Relaxed structures from a DFT study of the reaction CH4* → CH3* + H* on Al-terminated θ-CuAl2(001) precovered with 4.1 CH3 per nm²

They can include metastable forms and reference structures, such as a clean host or a free molecule. Learned potentials proposed many of the starting structures, and made any amorphous part.

A slab (Al64C6Cu24H18), relaxed in rev-vdW-DF2 with the first 48 atoms held:
112
Lattice="12.0884 0 0 0 12.0884 0 0 0 25" pbc="T T F"
Al 3.979 0.957 6
Al 10.023 0.957 6
Al 0.957 2.065 6
Al 7.001 2.065 6
Al 5.088 3.979 6
Al 11.132 3.979 6
Al 2.065 5.088 6
Al 8.11 5.088 6
Al 3.979 7.001 6
Al 10.023 7.001 6
Al 0.957 8.11 6
Al 7.001 8.11 6
Al 5.088 10.023 6
Al 11.132 10.023 6
Al 2.065 11.132 6
Al 8.11 11.132 6
Cu 0 0 7.218
Cu 6.044 0 7.218
Cu 3.022 3.022 7.218
Cu 9.066 3.022 7.218
Cu 0 6.044 7.218
Cu 6.044 6.044 7.218
Cu 3.022 9.066 7.218
Cu 9.066 9.066 7.218
Al 2.065 0.957 8.435
Al 8.11 0.957 8.435
Al 5.088 2.065 8.435
Al 11.132 2.065 8.435
Al 0.957 3.979 8.435
Al 7.001 3.979 8.435
Al 3.979 5.088 8.435
Al 10.023 5.088 8.435
Al 2.065 7.001 8.435
Al 8.11 7.001 8.435
Al 5.088 8.11 8.435
Al 11.132 8.11 8.435
Al 0.957 10.023 8.435
Al 7.001 10.023 8.435
Al 3.979 11.132 8.435
Al 10.023 11.132 8.435
Cu 0 0 9.653
Cu 6.044 0 9.653
Cu 3.022 3.022 9.653
Cu 9.066 3.022 9.653
Cu 0 6.044 9.653
Cu 6.044 6.044 9.653
Cu 3.022 9.066 9.653
Cu 9.066 9.066 9.653
Al 8.17 5.143 10.718
Al 3.969 0.935 10.787
Al 9.963 0.909 10.753
Al 0.923 2.106 10.791
Al 5.09 3.996 10.815
Al 0.982 8.056 10.821
Al 7.005 8.12 10.819
Al 5.099 10.018 10.771
Al 11.142 9.973 10.765
Al 2.074 11.123 10.815
Al 7.036 2.049 10.875
Al 11.088 4.036 10.919
Al 2.082 5.124 10.871
Al 3.955 6.995 10.883
Al 10.078 7.04 10.869
Al 8.077 11.084 10.878
Cu 9.082 3.007 12.115
Cu 3.056 3.059 12.14
Cu 5.992 6.081 12.141
Cu 2.985 9.048 12.132
Cu 9.075 9.059 12.144
Cu 0.003 12.064 12.09
Cu 12.056 6.044 12.215
Cu 6.125 12.066 12.164
Al 5.179 2.06 13.011
Al 7.093 4.029 13.038
Al 8.263 6.787 12.981
Al 5.26 8.355 13.004
Al 0.699 9.901 12.979
Al 9.889 11.309 12.996
Al 2.119 0.901 13.074
Al 11.123 1.999 13.077
Al 0.905 3.852 13.058
Al 4.005 11.134 13.109
Al 1.607 7.413 13.497
Al 8.021 1.157 13.567
Al 4.458 4.637 13.554
Al 10.149 4.844 13.587
Al 10.844 7.942 13.598
Al 7.224 10.195 13.563
C 2.038 7.257 15.427
C 7.756 1.561 15.514
C 4.274 4.766 15.528
C 10.343 4.507 15.551
H 3.119 7.293 15.615
C 10.545 7.997 15.575
C 7.394 10.19 15.554
H 7.744 2.641 15.726
H 10.256 3.438 15.799
H 6.816 1.129 15.892
H 3.232 4.689 15.867
H 11.314 4.864 15.928
H 4.702 5.698 15.926
H 1.633 6.344 15.888
H 9.536 7.673 15.869
H 1.579 8.124 15.926
H 10.674 9.041 15.907
H 7.417 9.141 15.889
H 8.29 10.693 15.943
H 4.836 3.923 15.961
H 6.508 10.666 16.005
H 8.582 1.115 16.092
H 9.553 5.049 16.096
H 11.275 7.378 16.116
